Relaxed structures from a DFT study of interstitial Cu at the Ga core of the 90° Shockley partial in GaAs (F-43m)

They can include metastable forms and reference structures, such as a clean host or a free molecule. Learned potentials proposed many of the starting structures, and made any amorphous part.

The defect in the dipole's cell (As288CuGa288, charge +3), relaxed in r2SCAN:
577
Lattice="19.6274 -19.6999 0.0151 21.968 19.6999 -0.0305 0 0 16.0337" pbc="T T T"
Ga 17.991 -12.711 0.006
As 10.976 -10.262 0.017
As 17.963 -10.251 0.008
As 24.869 -10.222 0.003
Ga 13.306 -9.427 0.005
Ga 20.28 -9.433 0.006
Ga 27.173 -9.429 0.003
As 20.319 -6.974 0.008
As 27.198 -6.985 0.006
Ga 15.695 -6.158 0.008
Ga 29.501 -6.195 0.023
Ga 8.603 -6.123 0.006
Ga 22.635 -6.148 0.005
As 15.818 -3.695 0.008
As 22.76 -3.689 0.002
As 29.56 -3.74 0.012
Ga 18.184 -2.879 0.004
Ga 25.081 -2.859 -0.005
Ga 10.86 -2.802 0.041
As 18.517 -0.431 0.012
Ga 20.852 0.428 -0.006
Ga 14.01 0.594 0.003
As 35.441 2.822 -0.005
As 21.134 2.874 -0.001
As 14.25 3.003 -0.004
Ga 16.615 3.729 0.005
Ga 23.473 3.714 -0.006
Ga 9.812 3.798 0.019
As 30.597 6.101 0.025
As 9.836 6.221 -0.008
As 16.676 6.168 0.011
As 23.579 6.167 -0.003
Ga 32.935 6.947 -0.006
Ga 12.135 6.992 0.004
Ga 18.988 6.979 0.001
Ga 25.912 6.978 -0.002
As 12.13 9.416 0.002
As 19.009 9.426 0.002
As 25.947 9.439 -0.007
Ga 14.428 10.212 0.033
Ga 21.311 10.256 -0.009
Ga 28.274 10.257 0.003
As 21.271 12.71 -0.017
As 28.252 12.728 -0.015
Ga 16.687 13.465 -0.011
Ga 23.574 13.531 -0.023
Ga 30.585 3.615 0.079
As 14.401 12.647 0.071
Ga 31.872 -3.014 0.213
As 10.396 -0.372 0.276
As 32.431 -0.626 0.717
As 34.724 -0.619 1.732
As 28.788 -0.475 1.944
As 6.814 -0.396 1.941
Ga 4.493 0.43 1.938
Ga 24.326 0.43 1.931
As 16.977 -16.82 2
Ga 19.275 -15.984 2
As 19.162 -13.533 2.005
As 26.028 -13.492 1.987
Ga 14.465 -12.754 2.012
Ga 21.462 -12.708 2.004
As 14.461 -10.271 2.012
As 21.432 -10.255 2.006
As 28.299 -10.245 2.007
Ga 30.608 -9.495 2.012
Ga 9.809 -9.414 2.024
Ga 16.794 -9.442 2.015
Ga 23.729 -9.423 2.009
As 30.602 -7.073 2.012
As 16.836 -6.971 2.023
As 23.763 -6.974 2.007
As 9.822 -6.919 2.009
Ga 19.173 -6.157 2.013
Ga 26.068 -6.169 2.006
Ga 12.172 -6.105 1.992
As 5.001 -3.696 2.007
As 19.3 -3.695 2.018
As 26.163 -3.715 1.998
As 12.233 -3.62 1.96
Ga 35.104 -3.037 2.003
Ga 14.642 -2.859 1.988
Ga 21.64 -2.859 2.001
Ga 28.468 -2.93 2.012
Ga 7.308 -2.824 2.005
As 15.01 -0.402 1.983
As 21.966 -0.411 1.984
Ga 17.393 0.426 1.987
Ga 39.276 0.429 1.954
As 4.215 2.883 1.971
As 17.68 2.868 2.009
As 24.631 2.875 1.986
As 10.897 2.951 2.035
Ga 34.151 3.567 2.001
Ga 20.008 3.702 1.999
Ga 27.007 3.67 1.994
Ga 6.464 3.774 1.965
As 27.082 6.138 1.996
As 34.096 6.067 1.989
As 13.244 6.195 2.021
As 20.114 6.153 2.004
Ga 29.432 6.935 2.035
Ga 8.682 7.03 1.989
Ga 15.553 6.973 2.023
Ga 22.43 6.986 1.999
As 15.569 9.408 2.03
As 22.463 9.441 1.997
As 29.456 9.423 2.008
Ga 17.863 10.235 2.008
Ga 24.78 10.261 1.994
As 17.827 12.683 2.004
As 24.75 12.72 1.985
Ga 20.113 13.521 1.99
Ga 27.065 13.545 1.988
As 20.004 15.975 1.974
Ga 22.283 16.816 1.965
As 21.971 19.275 1.955
Ga 32.888 -6.297 2.117
As 31.705 2.77 2.132
Ga 13.172 3.766 2.05
As 32.852 -3.869 2.238
Ga 31.033 0.396 2.447
Ga 10.282 0.619 2.586
Ga 8.077 0.629 3.767
As 38.077 -0.431 3.896
Ga 27.644 0.407 3.898
Ga 35.691 0.414 3.868
As 20.432 -16.823 4.001
Ga 22.714 -15.984 4
As 15.671 -13.548 4.01
As 22.608 -13.537 4.008
Ga 17.99 -12.72 4.008
Ga 24.89 -12.703 4.007
As 10.976 -10.276 4.022
As 17.965 -10.261 4.012
As 24.855 -10.263 4.01
Ga 27.148 -9.463 4.013
Ga 13.303 -9.42 4.016
Ga 20.281 -9.439 4.01
As 20.323 -6.982 4.011
As 27.153 -7.035 4.012
As 13.326 -6.932 4.016
Ga 29.463 -6.328 4.015
Ga 15.674 -6.123 4.022
Ga 22.635 -6.15 4.008
Ga 8.661 -6.039 4.011
As 29.456 -3.915 4.001
As 36.237 -3.767 4.026
As 22.755 -3.696 4.002
As 15.77 -3.644 4.032
As 8.672 -3.522 3.993
Ga 3.784 -2.878 4
Ga 11.144 -2.864 4.032
Ga 18.153 -2.855 4.014
Ga 25.072 -2.874 3.998
As 3.459 -0.42 3.973
As 18.451 -0.404 4.03
As 25.343 -0.422 3.969
Ga 1.13 0.425 3.974
Ga 20.831 0.427 3.993
As 28.144 2.828 4.02
As 14.293 2.897 4.019
As 21.136 2.873 3.998
As 35.412 2.854 3.988
As 7.55 3.014 3.988
Ga 16.598 3.71 4.025
Ga 23.478 3.705 3.99
Ga 37.748 3.696 3.967
Ga 9.791 3.9 3.968
As 16.68 6.153 4.023
As 23.587 6.164 3.997
As 9.825 6.301 4.016
Ga 32.935 6.931 4.003
Ga 12.131 7.037 4.017
Ga 18.985 6.974 4.01
Ga 25.921 6.984 3.997
As 19.01 9.42 4.007
As 12.128 9.456 4.016
As 25.963 9.453 3.995
Ga 14.439 10.204 4.042
Ga 21.31 10.255 4.002
Ga 28.294 10.286 4.004
As 21.272 12.709 3.994
As 28.297 12.773 3.988
Ga 16.689 13.485 4.015
Ga 23.573 13.533 3.987
As 23.458 15.988 3.972
Ga 18.851 16.818 3.97
As 11.834 -0.467 4.067
Ga 14.105 0.454 4.074
Ga 30.567 3.606 4.128
As 30.591 6.091 4.067
As 14.422 12.629 4.079
Ga 31.666 -3.042 4.241
As 31.15 -0.638 4.766
As 28.847 -0.621 5.757
As 7.002 -0.335 5.844
As 34.778 -0.481 5.918
Ga 4.627 0.435 5.933
Ga 39.246 0.422 5.909
As 21.974 19.283 5.932
As 16.955 -16.825 6.004
Ga 19.263 -15.993 6.003
As 19.152 -13.54 6.014
As 26.032 -13.482 6.024
Ga 14.505 -12.716 6.018
Ga 21.455 -12.716 6.013
As 14.483 -10.25 6.015
As 21.423 -10.263 6.017
As 28.297 -10.223 6.028
Ga 30.606 -9.469 6.038
Ga 9.81 -9.418 6.025
Ga 16.81 -9.431 6.014
Ga 23.72 -9.433 6.012
As 16.85 -6.966 6.01
As 23.749 -6.986 6.015
As 30.602 -7.044 6.042
As 9.818 -6.923 6.02
Ga 19.183 -6.153 6.012
Ga 26.053 -6.196 6.017
Ga 12.173 -6.119 6.047
As 26.122 -3.752 6.012
As 5.023 -3.676 5.995
As 19.311 -3.695 6.004
Ga 28.422 -3.024 5.985
Ga 21.647 -2.859 6.005
Ga 35.08 -2.943 6.012
Ga 7.334 -2.8 5.97
As 21.96 -0.412 5.991
Ga 24.29 0.441 5.982
Ga 10.953 0.611 5.997
As 4.225 2.88 5.988
As 17.705 2.871 6.023
As 24.61 2.883 6.002
As 10.928 3.019 5.977
Ga 20.024 3.702 6.008
Ga 26.97 3.696 5.995
Ga 34.231 3.684 6.031
Ga 6.461 3.785 6.01
Ga 13.246 3.782 6.024
As 34.15 6.146 6.006
As 13.259 6.209 6.01
As 20.125 6.157 6.011
As 27.07 6.156 6.008
Ga 15.567 6.985 6.03
Ga 22.44 6.986 6.003
Ga 29.415 6.961 6.043
Ga 8.678 7.055 6.021
As 15.577 9.418 6.044
As 22.472 9.444 6.003
As 29.449 9.438 6.016
Ga 17.874 10.233 6.013
Ga 24.788 10.265 5.998
As 17.841 12.674 6.007
As 24.76 12.728 5.989
Ga 20.119 13.533 5.996
Ga 27.077 13.557 5.985
As 20.008 15.989 5.979
Ga 22.289 16.825 5.974
Ga 32.898 -6.284 6.093
As 12.244 -3.635 6.079
Ga 14.647 -2.801 6.068
Ga 17.361 0.426 6.08
As 31.904 2.821 6.146
As 32.867 -3.853 6.17
As 14.979 -0.343 6.194
Ga 32.551 0.442 6.453
As 10.132 -0.476 7.946
As 25.494 -0.417 7.927
As 38.232 -0.436 7.949
Ga 27.892 0.419 7.891
Ga 35.933 0.39 7.873
As 20.425 -16.825 8.005
Ga 22.704 -15.988 8.003
As 15.675 -13.537 8.026
As 22.612 -13.533 8.015
Ga 17.993 -12.712 8.021
Ga 24.882 -12.659 8.012
As 10.975 -10.265 8.034
As 17.964 -10.252 8.022
As 24.868 -10.221 8.019
Ga 13.312 -9.447 8.027
Ga 20.281 -9.432 8.021
Ga 27.167 -9.413 8.028
As 13.361 -6.976 8.021
As 20.319 -6.973 8.021
As 27.194 -6.973 8.028
Ga 15.703 -6.158 8.022
Ga 29.5 -6.191 8.038
Ga 8.587 -6.146 8.022
Ga 22.635 -6.146 8.02
As 36.23 -3.79 8
As 8.499 -3.682 8.006
As 15.837 -3.696 8.018
As 22.758 -3.686 8.014
As 29.559 -3.737 8.028
Ga 3.821 -2.86 8.004
Ga 10.833 -2.881 7.984
Ga 18.199 -2.874 8.019
Ga 25.079 -2.858 8.01
As 3.526 -0.401 7.969
As 18.563 -0.431 8.011
Ga 1.149 0.422 7.968
Ga 20.876 0.43 7.996
Ga 7.855 0.475 7.98
As 35.443 2.823 8.013
As 7.614 2.931 7.992
As 21.147 2.877 8.013
As 28.177 2.857 7.978
As 14.372 3.022 8.032
Ga 23.479 3.715 8.008
Ga 37.754 3.707 7.996
Ga 9.854 3.821 8.006
Ga 16.662 3.773 8.025
As 30.595 6.099 8.042
As 9.836 6.241 8.004
As 16.718 6.201 8.03
As 23.582 6.168 8.012
Ga 32.933 6.945 8.011
Ga 12.135 7.015 8.013
Ga 19.015 7.007 8.017
Ga 25.912 6.977 8.014
As 12.131 9.435 8.015
As 19.028 9.449 8.019
As 25.944 9.437 8.009
Ga 14.432 10.222 8.048
Ga 21.327 10.275 8.007
Ga 28.269 10.25 8.019
As 21.287 12.728 8
As 28.241 12.717 8.001
Ga 16.691 13.472 8.005
Ga 23.59 13.55 7.993
As 23.485 16.007 7.978
Ga 18.853 16.801 7.987
Ga 30.581 3.614 8.096
As 14.405 12.656 8.087
Ga 31.87 -3.013 8.229
Ga 13.92 0.638 8.263
As 32.428 -0.625 8.735
Ga 11.707 0.609 9.405
As 34.722 -0.618 9.746
As 12.258 -3.606 9.927
Ga 24.338 0.432 9.946
As 10.993 2.932 9.95
As 16.982 -16.819 10.017
Ga 19.281 -15.985 10.016
As 19.164 -13.533 10.021
As 26.027 -13.477 10.005
Ga 14.465 -12.756 10.033
Ga 21.463 -12.709 10.019
As 14.463 -10.273 10.038
As 21.431 -10.255 10.023
As 28.299 -10.241 10.026
Ga 30.607 -9.486 10.025
Ga 9.812 -9.409 10.041
Ga 16.796 -9.446 10.03
Ga 23.728 -9.421 10.026
As 30.601 -7.066 10.029
As 16.842 -6.977 10.036
As 23.761 -6.971 10.025
As 9.826 -6.913 10.023
Ga 19.177 -6.159 10.03
Ga 26.065 -6.163 10.028
Ga 12.18 -6.095 9.988
As 5.018 -3.679 10.024
As 19.309 -3.697 10.033
As 26.159 -3.709 10.018
Ga 35.104 -3.035 10.019
Ga 21.647 -2.856 10.019
Ga 28.465 -2.929 10.029
Ga 7.333 -2.821 10.04
Ga 14.696 -2.825 10.001
As 28.782 -0.473 9.961
As 15.243 -0.405 10.029
As 21.987 -0.409 9.993
Ga 4.59 0.431 10.018
Ga 17.532 0.425 10.026
Ga 39.299 0.431 9.96
As 4.21 2.878 9.996
As 17.731 2.879 10.022
As 24.635 2.878 10.003
Ga 34.15 3.568 10.017
Ga 20.036 3.713 10.02
Ga 27.009 3.672 10.012
Ga 6.44 3.793 9.954
Ga 13.226 3.86 10
As 27.084 6.14 10.013
As 34.095 6.068 10.007
As 20.133 6.164 10.02
As 13.276 6.266 10.029
Ga 8.684 7.035 9.995
Ga 15.586 7.009 10.031
Ga 22.443 6.995 10.017
As 15.585 9.437 10.045
As 29.458 9.425 10.024
As 22.473 9.451 10.014
Ga 17.878 10.255 10.024
Ga 24.788 10.271 10.012
As 17.837 12.698 10.02
As 24.759 12.732 10.003
Ga 20.124 13.533 10.006
Ga 27.075 13.558 10.007
As 20.015 15.985 9.99
Ga 22.296 16.824 9.98
As 22.007 19.283 9.952
Ga 32.888 -6.294 10.133
As 6.959 -0.36 10.08
As 31.703 2.77 10.149
Ga 29.433 6.937 10.052
As 32.851 -3.866 10.254
Ga 31.029 0.396 10.464
As 11.882 -0.425 11.667
As 38.078 -0.431 11.896
Ga 27.643 0.408 11.919
Ga 35.691 0.414 11.877
Ga 9.803 3.834 11.898
As 20.431 -16.823 12.022
Ga 22.711 -15.982 12.023
As 15.671 -13.548 12.029
As 22.606 -13.536 12.026
Ga 17.99 -12.72 12.024
Ga 24.886 -12.7 12.024
As 10.977 -10.27 12.04
As 17.965 -10.261 12.03
As 24.855 -10.26 12.029
Ga 27.15 -9.467 12.033
Ga 13.299 -9.403 12.035
Ga 20.281 -9.439 12.027
As 20.322 -6.982 12.03
As 27.153 -7.037 12.032
As 13.321 -6.908 12.03
Ga 29.462 -6.328 12.035
Ga 15.681 -6.136 12.035
Ga 22.634 -6.149 12.027
Ga 8.668 -6.032 12.029
As 29.455 -3.916 12.018
As 36.237 -3.766 12.041
As 15.789 -3.667 12.04
As 22.756 -3.694 12.023
As 8.688 -3.51 12.016
Ga 3.788 -2.879 12.019
Ga 18.172 -2.863 12.036
Ga 25.072 -2.869 12.019
Ga 11.163 -2.808 11.97
As 3.46 -0.42 12.003
As 25.342 -0.417 11.993
Ga 1.129 0.425 11.991
Ga 14.149 0.439 12.012
Ga 20.901 0.43 12.027
As 28.145 2.83 12.039
As 14.307 2.9 11.977
As 21.153 2.879 12.023
As 35.412 2.854 12.003
As 7.522 3.044 11.993
Ga 16.608 3.714 12.013
Ga 23.49 3.711 12.013
Ga 37.749 3.695 11.984
As 16.69 6.159 12.031
As 23.594 6.17 12.017
As 9.845 6.252 11.995
Ga 32.936 6.934 12.02
Ga 18.994 6.978 12.021
Ga 25.926 6.988 12.015
Ga 12.136 7.051 12.02
As 19.014 9.425 12.023
As 12.123 9.467 12.032
As 25.967 9.458 12.012
Ga 21.314 10.258 12.018
Ga 28.298 10.291 12.02
As 21.274 12.712 12.011
As 28.302 12.779 12.005
Ga 16.689 13.486 12.031
Ga 23.576 13.534 12.004
As 23.461 15.989 11.99
Ga 18.852 16.819 11.984
As 18.556 -0.418 12.057
Ga 7.911 0.649 12.126
Ga 30.567 3.608 12.145
As 30.592 6.094 12.085
Ga 14.439 10.207 12.056
As 14.421 12.631 12.095
Ga 31.665 -3.042 12.258
As 31.15 -0.639 12.783
Ga 10.241 0.797 12.883
As 28.848 -0.621 13.777
As 34.781 -0.482 13.93
Ga 39.225 0.418 13.915
Ga 13.251 3.813 13.948
As 21.941 19.276 13.93
As 16.95 -16.827 14.021
Ga 19.256 -15.991 14.021
As 19.149 -13.538 14.031
As 26.029 -13.478 14.045
Ga 14.503 -12.71 14.034
Ga 21.451 -12.713 14.03
As 21.422 -10.26 14.034
As 28.305 -10.255 14.036
As 14.48 -10.241 14.031
Ga 9.814 -9.409 14.043
Ga 16.81 -9.431 14.033
Ga 23.72 -9.433 14.031
As 16.848 -6.969 14.032
As 23.749 -6.986 14.033
As 9.824 -6.91 14.037
Ga 19.182 -6.158 14.033
Ga 26.054 -6.197 14.036
As 26.123 -3.752 14.031
As 5.009 -3.698 14.016
As 19.313 -3.699 14.032
Ga 28.423 -3.024 14.004
Ga 21.651 -2.861 14.03
Ga 35.079 -2.944 14.028
Ga 7.322 -2.839 13.999
As 6.833 -0.405 14.022
As 21.976 -0.413 14.039
Ga 4.505 0.431 14.031
Ga 24.302 0.443 14.018
As 4.221 2.885 14.014
As 17.69 2.878 14.031
As 24.615 2.886 14.026
As 10.935 3.049 13.971
Ga 20.022 3.706 14.027
Ga 26.975 3.7 14.016
Ga 34.232 3.685 14.047
Ga 6.461 3.795 14.041
As 34.15 6.147 14.022
As 13.261 6.23 14.016
As 20.12 6.157 14.028
As 27.073 6.16 14.027
Ga 8.694 7.011 14.019
Ga 15.572 6.99 14.033
Ga 22.437 6.984 14.021
As 22.468 9.439 14.021
As 29.453 9.445 14.033
Ga 17.873 10.231 14.027
Ga 24.785 10.258 14.016
As 17.838 12.672 14.024
As 24.753 12.718 14.007
Ga 20.115 13.529 14.012
Ga 27.07 13.542 14.005
As 20 15.984 13.995
Ga 22.279 16.82 13.988
Ga 30.605 -9.476 14.06
As 30.601 -7.05 14.061
Ga 32.897 -6.287 14.111
Ga 12.162 -6.059 14.052
As 12.208 -3.549 14.084
Ga 14.638 -2.856 14.064
As 15.048 -0.407 14.085
Ga 17.435 0.438 14.057
Ga 29.418 6.966 14.061
As 15.576 9.42 14.059
As 32.866 -3.856 14.187
As 31.905 2.821 14.162
Ga 32.553 0.441 14.468
Cu 11.646 1.044 15.028
Ga 27.898 0.419 15.912
Ga 35.929 0.388 15.889
As 20.416 -16.822 16.022
Ga 22.698 -15.978 16.025
As 15.674 -13.536 16.041
As 22.608 -13.527 16.031
Ga 24.883 -12.659 16.037
As 13.344 -6.946 16.031
As 36.226 -3.795 16.016
As 8.526 -3.648 16.029
Ga 3.794 -2.883 16.024
As 3.38 -0.436 15.996
As 25.501 -0.419 15.956
As 38.227 -0.439 15.965
Ga 1.054 0.419 15.987
Ga 7.964 0.434 15.991
As 7.597 2.888 16.007
As 28.181 2.857 15.997
Ga 37.75 3.707 16.012
As 23.461 15.987 15.994
Ga 18.847 16.798 16.004
